Relaxed point defects in Bi14Mo5O36 (C2)

Each is one defect in a periodic cell, named by the atoms that it adds and removes. Nearby atoms may have rearranged, and its site needn't be the most stable one. Unless it was free, the lattice is the bulk crystal's, which may come from another functional.

Bi in place of one Mo atom (Bi29Mo9O72, charge -3), relaxed in r2SCAN:
110
Lattice="1.4572 -5.6651 -8.5401 -1.4572 -5.6651 8.5401 -17.2407 -2.8326 -0.0617" pbc="T T T"
O -13.785 -7.599 -7.697
O -0.321 -6.528 -6.878
Bi -9.785 -8.534 -6.665
O -3.367 -7.858 -6.246
O -8.157 -7.299 -5.916
Bi -15.332 -8.496 -5.811
O -5.859 -6.194 -5.365
O -11.143 -7.239 -5.3
O -13.861 -7.012 -4.904
Bi -3.682 -5.799 -4.785
O -13.819 -9.832 -4.742
Bi -6.459 -8.221 -4.552
O 0.627 -4.451 -4.371
O 0.719 -7.264 -4.268
Bi -9.304 -5.41 -3.855
Bi -12.09 -8.592 -3.84
O -1.971 -7.053 -3.814
O -1.936 -4.165 -3.713
Bi -14.85 -11.321 -3.443
Bi -14.742 -5.603 -3.405
O -4.667 -7.197 -3.347
O -4.64 -4.419 -3.297
O -9.896 -9.04 -3.188
O -7.455 -7.14 -2.983
O -12.669 -5.102 -2.86
O -7.495 -10.006 -2.836
Bi -0.425 -5.662 -2.846
O -7.648 -4.417 -2.578
O -12.472 -10.676 -2.299
Bi -3.221 -8.629 -2.32
Bi -3.232 -2.921 -2.338
Bi -5.916 -5.612 -1.978
O -15.357 -9.261 -1.83
O -9.911 -6.57 -1.7
Bi -8.701 -8.362 -1.601
O -16.521 -12.387 -1.404
O -13.366 -7.37 -1.403
Bi -8.76 -2.827 -1.444
O -16.533 -6.651 -1.341
Mo -11.512 -11.146 -0.859
O -2.215 -10.522 -0.921
O -1.195 -7.559 -0.867
Bi -11.559 -5.412 -0.894
O -2.173 -4.83 -0.925
O -1.239 -1.823 -0.883
O -5.168 -9.215 -0.712
O -5.224 -3.553 -0.745
Mo -14.347 -8.551 -0.551
Mo -14.525 -2.85 -0.52
O -10.473 -9.799 -0.36
O -4.059 -6.851 -0.262
O -4.031 -1.277 -0.163
Mo 0.002 -8.567 -0.039
Mo -0.026 -2.806 -0.031
O -13.191 -9.723 0.132
O -9.997 -3.91 0.075
O -6.776 -7.057 0.23
O -13.357 -3.963 0.228
O -6.765 -1.42 0.323
Mo -2.867 -11.421 0.481
Mo -2.905 -5.697 0.452
O -16.042 -10.343 0.643
O -11.947 -12.027 0.653
O -16.064 -4.589 0.67
Mo -5.71 -8.365 0.779
O -15.071 -7.716 0.849
Mo -5.697 -2.732 0.807
O -11.957 -6.465 1.001
O -0.755 -9.479 1.292
O -0.75 -3.752 1.29
O -3.864 -4.567 1.401
O -3.823 -10.319 1.453
O -6.885 -9.485 1.495
Bi -8.628 -5.607 1.518
O -6.891 -3.878 1.464
O -1.855 -6.493 1.635
Bi -8.629 -11.258 1.675
Bi -11.365 -8.394 1.963
O -4.766 -7.814 2.204
Bi -13.814 -5.844 2.236
Bi -13.951 -11.434 2.288
Bi -16.829 -8.447 2.668
O -9.642 -7.245 2.664
O -9.723 -4.328 2.907
O -9.652 -9.982 3.043
O -7.319 -6.175 3.115
O -12.592 -10.005 3.336
Bi -2.326 -8.514 3.321
O -12.539 -4.367 3.325
Bi -2.344 -2.839 3.331
O -12.558 -7.267 3.392
O -15.357 -9.875 3.574
O -15.377 -7.014 3.614
Bi -5.147 -5.783 3.739
Bi -7.988 -8.139 3.942
O -0.788 -7.169 4.217
O -0.771 -4.37 4.233
Bi -10.696 -5.34 4.571
O -3.482 -7.088 4.715
Bi -13.67 -8.748 4.785
O -3.406 -4.173 4.792
O -6.144 -7.146 5.199
O -6.096 -4.416 5.241
O -8.953 -7.09 5.527
O -11.581 -9.243 5.664
Bi -1.872 -5.703 5.675
Bi -7.42 -5.653 6.5
O -16.918 -9.321 6.706
O -11.768 -6.589 6.965
O -14.965 -7.411 7.132

Bi in place of one Mo atom (Bi29Mo9O72, charge -1), loosely relaxed in r2SCAN:
110
Lattice="1.4572 -5.6651 -8.5401 -1.4572 -5.6651 8.5401 -17.2407 -2.8326 -0.0617" pbc="T T T"
O -13.612 -7.716 -7.678
O -0.321 -6.519 -6.847
Bi -9.843 -8.537 -6.672
O -3.374 -7.875 -6.238
O -8.168 -7.306 -5.992
Bi -15.349 -8.486 -5.807
O -5.891 -6.182 -5.36
O -11.149 -7.246 -5.337
O -13.866 -6.982 -4.905
O -13.797 -9.867 -4.783
Bi -3.686 -5.797 -4.774
Bi -6.481 -8.188 -4.568
O 0.725 -7.235 -4.266
O 0.695 -4.391 -4.303
Bi -9.307 -5.358 -3.945
Bi -12.086 -8.584 -3.846
O -1.98 -7.042 -3.803
O -1.928 -4.172 -3.709
Bi -14.868 -11.295 -3.417
Bi -14.867 -5.623 -3.433
O -4.695 -7.194 -3.345
O -4.634 -4.429 -3.271
O -9.917 -9.043 -3.212
O -7.502 -7.136 -2.987
O -7.56 -10.038 -2.754
Bi -0.442 -5.649 -2.817
O -12.506 -5.002 -2.672
O -7.623 -4.418 -2.617
O -12.492 -10.673 -2.298
Bi -3.242 -8.616 -2.302
Bi -3.236 -2.932 -2.31
Bi -5.911 -5.626 -1.961
O -15.269 -9.167 -1.851
O -10.118 -6.609 -1.762
Bi -8.728 -8.365 -1.629
Bi -8.755 -2.838 -1.534
O -16.493 -12.402 -1.346
O -13.295 -7.235 -1.293
O -16.519 -6.642 -1.336
Mo -11.512 -11.17 -0.884
O -2.187 -10.514 -0.902
O -1.184 -7.557 -0.88
Bi -11.661 -5.527 -0.895
O -2.153 -4.83 -0.909
O -1.24 -1.84 -0.843
O -5.188 -9.204 -0.689
O -5.197 -3.572 -0.714
Mo -14.471 -2.93 -0.574
Mo -14.318 -8.478 -0.521
O -10.458 -9.842 -0.357
O -10.354 -4.001 -0.297
O -4.042 -6.842 -0.233
O -4.028 -1.256 -0.159
Mo 0.006 -8.552 -0.024
Mo -0.026 -2.83 -0.004
O -13.181 -9.659 0.15
O -13.288 -4.149 0.055
O -6.793 -7.061 0.281
O -6.769 -1.43 0.319
Mo -2.857 -11.416 0.494
Mo -2.868 -5.709 0.477
O -12.021 -12.043 0.601
O -16.012 -10.334 0.627
O -16.062 -4.623 0.711
Mo -5.715 -8.366 0.816
Mo -5.71 -2.749 0.822
O -15.098 -7.7 0.876
O -11.785 -6.308 0.982
O -0.702 -9.475 1.327
O -0.731 -3.794 1.32
O -3.811 -4.59 1.445
O -3.804 -10.303 1.46
O -6.879 -9.492 1.54
O -6.909 -3.89 1.473
Bi -8.591 -11.285 1.602
Bi -8.641 -5.662 1.569
O -1.804 -6.52 1.651
Bi -11.325 -8.457 1.949
O -4.759 -7.815 2.232
Bi -13.982 -11.44 2.258
Bi -13.943 -5.77 2.273
Bi -16.829 -8.454 2.725
O -9.652 -7.266 2.711
O -9.698 -9.994 2.93
O -9.745 -4.321 2.885
O -12.601 -7.247 3.246
O -7.349 -6.192 3.15
O -12.574 -10.004 3.292
Bi -2.353 -8.503 3.324
O -12.567 -4.348 3.309
Bi -2.359 -2.828 3.345
O -15.36 -6.964 3.635
O -15.297 -9.868 3.698
Bi -5.156 -5.782 3.767
Bi -7.983 -8.161 4.006
O -0.756 -7.217 4.248
O -0.76 -4.38 4.26
Bi -10.699 -5.349 4.561
Bi -13.585 -8.65 4.739
O -3.468 -7.072 4.721
O -3.412 -4.166 4.817
O -6.158 -7.159 5.22
O -6.109 -4.417 5.267
O -11.392 -9.029 5.354
O -8.968 -7.118 5.609
Bi -1.915 -5.676 5.716
Bi -7.409 -5.638 6.554
O -16.97 -9.35 6.729
O -11.78 -6.612 6.926
O -14.944 -7.501 7.041

Bi in place of one Mo atom (Bi29Mo9O72, charge -2, atomic moments summing to 0.9 μB), loosely relaxed in r2SCAN:
110
Lattice="1.4572 -5.6651 -8.5401 -1.4572 -5.6651 8.5401 -17.2407 -2.8326 -0.0617" pbc="T T T"
O -13.712 -7.636 -7.668
O -0.313 -6.528 -6.867
Bi -9.822 -8.536 -6.68
O -3.385 -7.875 -6.243
O -8.149 -7.313 -5.99
Bi -15.34 -8.481 -5.808
O -5.879 -6.18 -5.368
O -11.148 -7.246 -5.319
O -13.867 -6.987 -4.892
O -13.809 -9.846 -4.766
Bi -3.681 -5.796 -4.783
Bi -6.466 -8.201 -4.581
O 0.715 -7.249 -4.261
O 0.661 -4.416 -4.327
Bi -9.308 -5.373 -3.91
Bi -12.093 -8.592 -3.837
O -1.979 -7.053 -3.809
O -1.935 -4.172 -3.715
Bi -14.857 -11.303 -3.43
O -4.68 -7.195 -3.353
Bi -14.802 -5.602 -3.402
O -4.637 -4.425 -3.287
O -9.911 -9.041 -3.199
O -7.476 -7.141 -3.001
O -7.524 -10.024 -2.812
Bi -0.43 -5.662 -2.831
O -12.587 -5.064 -2.782
O -7.628 -4.411 -2.615
O -12.475 -10.672 -2.304
Bi -3.228 -8.625 -2.319
Bi -3.231 -2.931 -2.323
Bi -5.914 -5.626 -1.976
O -15.328 -9.224 -1.855
O -9.955 -6.555 -1.717
Bi -8.705 -8.36 -1.626
Bi -8.754 -2.834 -1.489
O -16.488 -12.421 -1.362
O -13.336 -7.36 -1.317
O -16.513 -6.652 -1.321
Mo -11.515 -11.159 -0.869
O -2.191 -10.514 -0.904
O -1.174 -7.58 -0.892
Bi -11.608 -5.491 -0.89
O -2.161 -4.827 -0.91
O -1.234 -1.838 -0.869
O -5.185 -9.206 -0.694
O -5.197 -3.571 -0.722
Mo -14.357 -8.558 -0.525
Mo -14.512 -2.86 -0.541
O -10.483 -9.813 -0.35
O -4.055 -6.839 -0.254
O -4.027 -1.264 -0.167
Mo -17.225 -11.401 -0.096
O -10.222 -3.95 -0.134
Mo -0.021 -2.816 -0.012
O -13.208 -9.737 0.141
O -13.323 -4 0.146
O -6.792 -7.045 0.248
O -6.766 -1.424 0.31
Mo -2.859 -11.42 0.488
Mo -2.888 -5.703 0.468
O -11.981 -12.05 0.628
O -16.017 -10.334 0.618
O -16.063 -4.596 0.692
Mo -5.719 -8.351 0.795
Mo -5.711 -2.743 0.81
O -15.078 -7.733 0.881
O -11.849 -6.344 1.045
O -0.717 -9.464 1.322
O -0.729 -3.77 1.315
O -3.829 -4.585 1.445
O -6.917 -3.886 1.45
O -3.808 -10.317 1.464
O -6.889 -9.47 1.524
Bi -8.609 -11.266 1.624
O -1.818 -6.519 1.626
Bi -8.645 -5.652 1.554
Bi -11.354 -8.422 1.956
O -4.758 -7.808 2.211
Bi -13.877 -5.802 2.247
Bi -13.963 -11.44 2.276
Bi -16.822 -8.442 2.699
O -9.655 -7.265 2.703
O -9.737 -4.325 2.893
O -9.689 -9.988 2.966
O -7.338 -6.203 3.125
O -12.584 -9.998 3.315
Bi -2.335 -8.515 3.323
O -12.594 -7.258 3.317
O -12.564 -4.358 3.323
Bi -2.35 -2.837 3.336
O -15.365 -6.986 3.625
O -15.326 -9.863 3.657
Bi -5.153 -5.788 3.752
Bi -7.991 -8.166 3.986
O -0.772 -7.2 4.246
O -0.767 -4.376 4.248
Bi -10.698 -5.34 4.569
O -3.478 -7.082 4.717
Bi -13.621 -8.685 4.768
O -3.41 -4.174 4.801
O -6.159 -7.155 5.212
O -6.103 -4.419 5.253
O -11.463 -9.108 5.477
O -8.967 -7.109 5.576
Bi -1.89 -5.698 5.698
Bi -7.417 -5.646 6.527
O -16.937 -9.338 6.718
O -11.765 -6.59 6.951
O -14.978 -7.42 7.085

Mo in place of one O atom (Bi28Mo11O71, charge +2), loosely relaxed in r2SCAN:
110
Lattice="1.4572 -5.6651 -8.5401 -1.4572 -5.6651 8.5401 -17.2407 -2.8326 -0.0617" pbc="T T T"
Mo -1.425 -5.824 -8.077
O -0.156 -6.698 -7.218
Bi -9.882 -8.487 -6.581
O -3.359 -7.816 -6.188
O -8.229 -7.201 -5.886
Bi -15.389 -8.517 -5.806
O -5.963 -6.094 -5.276
O -11.049 -7.226 -5.219
O -13.847 -9.901 -4.84
O -13.877 -7.107 -4.773
Bi -3.754 -5.791 -4.77
Bi -6.55 -8.139 -4.537
O 0.63 -7.153 -4.476
O 0.694 -4.395 -4.372
Bi -9.269 -5.321 -3.986
Bi -12.189 -8.635 -3.811
O -2.026 -7.075 -3.772
O -1.963 -4.176 -3.764
Bi -15.098 -11.385 -3.603
Bi -15.006 -5.699 -3.41
O -4.725 -7.199 -3.299
O -4.649 -4.391 -3.253
O -7.681 -7.131 -3.003
Bi -0.527 -5.708 -2.894
O -7.557 -9.976 -2.728
O -7.628 -4.34 -2.658
O -10.242 -9.521 -2.599
O -12.68 -10.507 -2.296
Bi -3.274 -8.606 -2.296
Bi -3.222 -2.939 -2.333
O -12.7 -4.862 -1.975
Bi -5.933 -5.547 -1.935
O -15.509 -9.882 -1.768
O -10.436 -6.68 -1.806
O -16.879 -12.232 -1.741
Bi -8.66 -8.48 -1.583
O -13.455 -7.695 -1.607
Bi -8.73 -2.745 -1.581
O -0.775 -2.323 -1.264
Mo -11.262 -10.75 -0.976
O -2.263 -10.659 -0.977
Mo -11.471 -5.554 -0.892
O -2.166 -4.784 -0.932
Mo -13.826 -10.923 -0.769
O -16.292 -7.44 -0.748
O -0.928 -7.173 -0.698
O -5.312 -3.59 -0.728
Mo -14.156 -2.802 -0.724
O -5.112 -9.22 -0.582
Mo -14.529 -8.508 -0.515
Mo -16.869 -11.105 -0.364
O -10.386 -4.259 -0.356
O -4.061 -6.731 -0.191
O -4.102 -1.317 -0.136
O -10.403 -9.494 0.019
Mo -17.231 -6.033 -0.019
O -14.878 -12.662 0.072
O -6.802 -7.025 0.288
O -6.813 -1.494 0.413
O -12.229 -11.516 0.51
Mo -2.896 -5.593 0.502
O -15.333 -10.222 0.584
O -11.971 -6.311 0.632
O -13.456 -3.791 0.558
Mo -5.745 -8.338 0.845
O -16.059 -5.004 0.753
Mo -5.692 -2.775 0.865
O -0.222 -9.091 1.129
O -14.198 -7.908 1.142
O -3.875 -4.419 1.404
O -0.978 -3.866 1.353
O -6.923 -9.464 1.543
Bi -8.617 -11.258 1.62
O -3.593 -10.385 1.626
Bi -8.594 -5.602 1.611
O -6.826 -3.926 1.598
O -1.967 -6.427 1.77
Bi -11.376 -8.439 1.989
O -4.768 -7.859 2.267
Bi -13.995 -5.813 2.27
Bi -14 -11.43 2.453
O -9.704 -7.197 2.684
Bi -16.913 -8.633 2.757
O -9.781 -9.918 2.901
O -9.779 -4.263 2.895
O -7.391 -6.172 3.214
Bi -2.542 -2.882 3.237
O -12.603 -9.979 3.329
Bi -2.462 -8.479 3.252
O -12.454 -4.28 3.338
O -15.374 -7.124 3.547
O -12.538 -7.052 3.458
O -15.347 -10.033 3.805
Bi -5.196 -5.758 3.791
Bi -7.989 -8.151 4.019
O -0.881 -4.493 4.114
O -0.765 -7.252 4.234
Bi -10.798 -5.451 4.495
Bi -13.608 -8.552 4.716
O -3.513 -7.085 4.679
O -3.478 -4.192 4.791
O -6.206 -7.135 5.253
O -6.118 -4.401 5.322
O -11.448 -8.978 5.39
O -9.003 -7.106 5.629
Bi -1.977 -5.677 5.713
Bi -7.412 -5.629 6.587
O -16.74 -9.203 6.672
O -14.375 -7.579 6.938
O -11.713 -6.458 7.027

Mo in place of one O atom (Bi28Mo11O71, charge +4), loosely relaxed in r2SCAN:
110
Lattice="1.4572 -5.6651 -8.5401 -1.4572 -5.6651 8.5401 -17.2407 -2.8326 -0.0617" pbc="T T T"
O -0.271 -6.577 -6.97
Bi -9.771 -8.52 -6.422
O -3.427 -7.786 -6.183
Bi -15.42 -8.457 -5.885
O -8.271 -7.052 -5.735
O -11.125 -7.212 -5.257
O -5.859 -6.158 -5.264
O -13.789 -9.955 -4.996
O -13.843 -7.02 -4.949
Bi -3.676 -5.722 -4.705
Bi -6.328 -8.178 -4.388
O 0.686 -7.164 -4.274
O 0.685 -4.322 -4.286
Bi -9.215 -5.595 -4.185
Bi -12.161 -8.675 -3.914
O -1.983 -7.012 -3.732
O -1.928 -4.174 -3.681
Bi -14.918 -11.359 -3.587
Bi -15.003 -5.634 -3.52
O -9.924 -8.926 -3.275
O -4.697 -4.335 -3.252
O -4.654 -9.972 -3.197
O -4.708 -7.113 -3.185
O -7.54 -7.118 -2.905
O -12.245 -10.961 -2.824
Bi -0.43 -5.647 -2.809
O -7.504 -9.953 -2.722
O -7.966 -4.2 -2.657
Bi -3.219 -2.876 -2.282
Bi -3.138 -8.57 -2.223
O -14.889 -9.058 -1.966
O -12.53 -4.465 -2.045
Bi -5.902 -5.56 -1.903
O -15.453 -3.841 -1.896
Bi -8.667 -8.477 -1.663
O -10.207 -6.416 -1.679
O -16.398 -12.772 -1.356
O -12.912 -7.037 -1.424
Bi -8.642 -2.617 -1.448
Mo -11.567 -11.562 -1.293
O -16.321 -6.541 -1.19
O -0.883 -7.798 -0.996
O -1.237 -1.906 -1.011
O -9.95 -11.005 -0.888
O -2.247 -10.531 -0.907
Mo -11.547 -5.6 -0.926
Mo -12.258 -2.682 -0.881
O -2.153 -4.761 -0.827
Mo -13.777 -8.514 -0.74
O -5.174 -9.17 -0.552
O -5.126 -3.632 -0.638
Mo -14.815 -2.817 -0.592
O -12.567 -9.816 -0.434
O -10.695 -3.937 -0.435
O -4.246 -6.594 -0.321
Mo -17.039 -11.59 -0.072
Mo -17.206 -5.501 -0.104
O -4.112 -1.209 -0.122
O -6.933 -7.051 0.238
O -6.876 -1.641 0.297
O -12.199 -12.502 0.353
Mo -2.893 -11.401 0.515
Mo -3.015 -5.564 0.491
O -13.442 -3.686 0.454
O -15.88 -10.444 0.586
O -16.101 -4.22 0.57
O -14.455 -8.058 0.791
O -11.679 -6.11 0.754
O -15.265 -13.012 0.854
Mo -5.788 -8.275 0.857
Mo -5.676 -2.824 0.901
O -0.709 -9.461 1.351
O -0.519 -3.617 1.351
O -1.925 -6.477 1.535
Bi -8.44 -11.252 1.634
O -3.736 -10.307 1.595
Bi -8.593 -5.662 1.648
O -3.824 -4.407 1.561
O -6.8 -4.015 1.591
O -6.892 -9.407 1.688
Bi -11.245 -8.467 2.034
Bi -13.976 -5.641 2.147
Bi -14.11 -11.52 2.195
O -4.732 -7.671 2.161
Bi -16.936 -8.509 2.573
O -9.66 -9.951 2.896
O -9.722 -7.187 2.873
O -9.653 -4.288 3.009
O -12.605 -7.149 3.126
O -7.321 -6.279 3.16
Bi -2.45 -8.509 3.27
O -12.538 -4.357 3.254
Bi -2.409 -2.776 3.33
O -15.369 -7.031 3.449
O -12.301 -9.821 3.451
O -15.296 -9.932 3.557
Bi -5.176 -5.715 3.811
Bi -7.983 -8.166 4.126
O -0.759 -7.196 4.112
O -0.754 -4.389 4.147
Bi -13.789 -8.459 4.425
Bi -10.705 -5.329 4.587
O -3.532 -7.074 4.682
O -3.398 -4.12 4.853
O -6.216 -7.061 5.317
O -9.033 -7.027 5.72
Bi -1.934 -5.67 5.658
O -12.237 -7.559 6.345
O -15.177 -7.407 6.728
Bi -7.323 -5.566 6.662

Mo in place of one O atom (Bi28Mo11O71, charge +6), loosely relaxed in r2SCAN:
110
Lattice="1.4572 -5.6651 -8.5401 -1.4572 -5.6651 8.5401 -17.2407 -2.8326 -0.0617" pbc="T T T"
O -0.198 -6.487 -6.986
Bi -9.773 -8.653 -6.425
O -3.421 -7.794 -6.205
Bi -15.436 -8.461 -5.761
O -8.282 -7.152 -5.783
O -5.872 -6.2 -5.284
O -11.001 -7.237 -5.228
O -13.812 -9.959 -4.889
O -13.795 -7.008 -4.858
Bi -3.678 -5.715 -4.755
Bi -6.29 -8.196 -4.416
O 0.694 -7.125 -4.275
Bi -9.186 -5.754 -4.274
O 0.675 -4.29 -4.295
Bi -12.15 -8.627 -3.851
O -1.992 -6.986 -3.776
O -1.953 -4.151 -3.758
Bi -14.968 -11.32 -3.55
Bi -15.016 -5.624 -3.517
O -4.702 -4.351 -3.285
O -4.628 -9.99 -3.196
O -9.93 -8.985 -3.187
O -4.682 -7.139 -3.227
O -7.535 -7.128 -2.971
Bi -0.476 -5.618 -2.814
O -7.526 -10.004 -2.636
O -7.723 -4.23 -2.606
O -12.408 -10.672 -2.452
Bi -3.148 -8.563 -2.256
O -12.765 -4.978 -2.334
Bi -3.242 -2.914 -2.306
O -14.992 -9.074 -1.94
Bi -5.905 -5.574 -1.93
O -15.736 -3.923 -1.784
O -10.277 -6.465 -1.731
Bi -8.654 -8.437 -1.618
O -16.386 -6.574 -1.354
Bi -8.454 -2.697 -1.378
O -16.228 -12.817 -1.315
O -12.887 -7.348 -1.216
O -0.686 -7.803 -1.112
Mo -11.68 -5.648 -1.079
Mo -11.636 -11.177 -0.963
O -1.224 -1.889 -1.005
O -2.204 -10.524 -0.943
O -2.181 -4.811 -0.929
O -10.89 -3.819 -0.943
O -4.992 -3.719 -0.669
O -5.152 -9.156 -0.604
Mo -14.046 -8.573 -0.565
O -10.111 -10.414 -0.474
Mo -15.086 -2.946 -0.429
O -4.205 -6.658 -0.203
Mo -17.158 -5.502 -0.22
Mo -16.91 -11.534 -0.082
O -4.049 -1.234 -0.126
O -12.879 -9.858 0.053
O -13.429 -3.525 0.122
O -6.817 -1.798 0.171
O -6.917 -7.099 0.34
O -12.245 -12.418 0.431
Mo -2.854 -11.382 0.482
O -15.692 -10.395 0.511
Mo -2.996 -5.54 0.468
O -11.814 -5.811 0.68
O -16.001 -4.242 0.679
O -14.851 -7.778 0.76
O -15.346 -13.07 0.93
Mo -5.755 -8.339 0.868
Mo -5.573 -2.92 0.877
O -0.506 -3.617 1.183
O -0.64 -9.281 1.323
O -3.711 -10.271 1.537
O -1.863 -6.413 1.495
O -6.695 -4.105 1.546
Bi -8.406 -11.315 1.569
O -6.856 -9.533 1.618
O -3.783 -4.356 1.555
Bi -8.605 -5.721 1.676
Bi -11.159 -8.555 1.926
Bi -13.965 -5.714 2.23
Bi -14.019 -11.498 2.283
O -4.771 -7.768 2.253
Bi -16.935 -8.473 2.572
O -9.66 -10.043 2.814
O -9.711 -7.245 2.851
O -12.621 -7.283 3.022
O -9.683 -4.316 3.038
Bi -2.472 -8.479 3.226
O -7.372 -6.229 3.244
O -12.34 -9.956 3.265
O -12.564 -4.369 3.322
Bi -2.457 -2.729 3.284
O -15.237 -9.892 3.517
O -15.259 -7.069 3.591
Bi -5.194 -5.719 3.777
Bi -7.942 -8.189 4.149
O -0.728 -7.114 4.073
O -0.745 -4.299 4.078
Bi -13.718 -8.591 4.366
O -3.485 -7.021 4.645
Bi -10.643 -5.336 4.689
O -3.427 -4.082 4.764
O -6.199 -7.091 5.301
Bi -1.97 -5.638 5.556
O -9.004 -7.071 5.748
O -15.137 -7.694 6.656
O -12.116 -7.075 6.681
Bi -7.273 -5.568 6.685
Mo -13.621 -8.018 7.526

Mo in place of one O atom (Bi28Mo11O71, charge -2), loosely relaxed in r2SCAN:
110
Lattice="1.4572 -5.6651 -8.5401 -1.4572 -5.6651 8.5401 -17.2407 -2.8326 -0.0617" pbc="T T T"
O -13.482 -7.738 -7.464
O -0.283 -6.656 -7.06
Bi -9.779 -8.511 -6.421
O -3.353 -7.852 -6.281
O -8.139 -7.179 -5.872
Bi -15.322 -8.453 -5.848
O -5.833 -6.19 -5.398
O -11.181 -7.14 -5.255
O -13.941 -6.991 -4.915
O -13.858 -9.803 -4.838
Bi -3.645 -5.769 -4.715
Bi -6.438 -8.129 -4.527
O 0.653 -7.236 -4.254
O 0.648 -4.433 -4.315
Bi -9.375 -5.301 -4.159
Bi -12.224 -8.566 -3.822
O -2.028 -7.099 -3.779
O -1.959 -4.198 -3.704
Bi -14.719 -11.263 -3.405
Bi -14.805 -5.569 -3.41
O -4.726 -7.171 -3.291
O -9.964 -8.896 -3.199
O -4.622 -4.434 -3.217
O -7.507 -7.195 -2.883
Bi -0.373 -5.776 -2.848
O -7.524 -4.339 -2.801
O -12.271 -5.293 -2.613
O -12.598 -10.509 -2.523
O -7.751 -10.097 -2.307
Bi -3.226 -8.648 -2.301
Bi -3.177 -2.95 -2.299
O -15.392 -9.298 -1.884
Bi -5.947 -5.619 -1.944
Bi -8.745 -8.395 -1.585
Bi -8.949 -3.048 -1.604
O -13.651 -12.534 -1.377
O -13.461 -7.384 -1.346
O -16.338 -6.797 -1.203
O -9.809 -5.212 -1.25
O -16.346 -12.734 -1.112
O -1.026 -7.798 -1.111
O -1.115 -2.009 -1.064
Mo -11.846 -11.206 -0.951
O -2.197 -10.522 -0.865
Mo -11.63 -4.972 -0.945
O -2.107 -4.801 -0.766
Mo -12.029 -2.435 -0.657
O -5.122 -9.272 -0.555
Mo -14.409 -8.589 -0.555
O -10.378 -10.325 -0.479
O -5.123 -3.682 -0.538
O -4.079 -6.808 -0.264
O -4.11 -1.2 -0.213
Mo -17.174 -11.505 -0.096
Mo -17.127 -5.642 -0.13
O -13.148 -9.774 -0.012
O -6.867 -7.11 0.219
O -13.181 -3.984 0.203
O -6.834 -1.486 0.234
O -15.919 -4.418 0.316
Mo -2.898 -11.427 0.502
Mo -2.875 -5.748 0.524
O -15.979 -10.393 0.554
O -12.242 -12.132 0.728
O -11.798 -5.984 0.701
Mo -5.757 -8.359 0.838
Mo -5.756 -2.757 0.859
O -14.962 -7.849 0.984
O -0.709 -9.445 1.365
O -0.444 -3.597 1.43
Bi -8.533 -11.31 1.529
O -1.697 -6.664 1.463
O -3.723 -10.368 1.634
O -6.912 -9.492 1.58
O -6.939 -3.856 1.604
Bi -8.673 -5.677 1.7
O -3.681 -4.704 1.686
Bi -11.295 -8.444 1.833
Bi -13.754 -5.713 2.063
Bi -13.981 -11.51 2.159
O -4.763 -7.792 2.209
Bi -16.697 -8.408 2.72
O -9.743 -9.996 2.769
O -9.709 -7.281 2.75
O -12.473 -9.955 3.102
O -12.558 -7.238 3.091
O -7.303 -6.324 3.124
O -9.627 -4.403 3.158
Bi -2.329 -8.581 3.339
O -12.64 -4.446 3.442
Bi -2.319 -2.901 3.358
O -15.288 -9.849 3.743
O -15.244 -7.005 3.673
Bi -5.185 -5.813 3.821
Bi -8.039 -8.227 4.117
O -0.795 -4.44 4.201
O -0.771 -7.289 4.27
Bi -13.55 -8.575 4.644
O -3.478 -7.098 4.741
Bi -10.841 -5.343 4.717
O -3.406 -4.207 4.853
O -11.256 -8.912 5.04
O -6.182 -7.215 5.273
O -6.187 -4.428 5.303
O -8.997 -7.079 5.678
Bi -1.845 -5.759 5.661
O -16.553 -9.214 6.411
O -12.417 -6.922 6.502
Bi -7.419 -5.732 6.652
Mo -15.977 -8.399 7.936
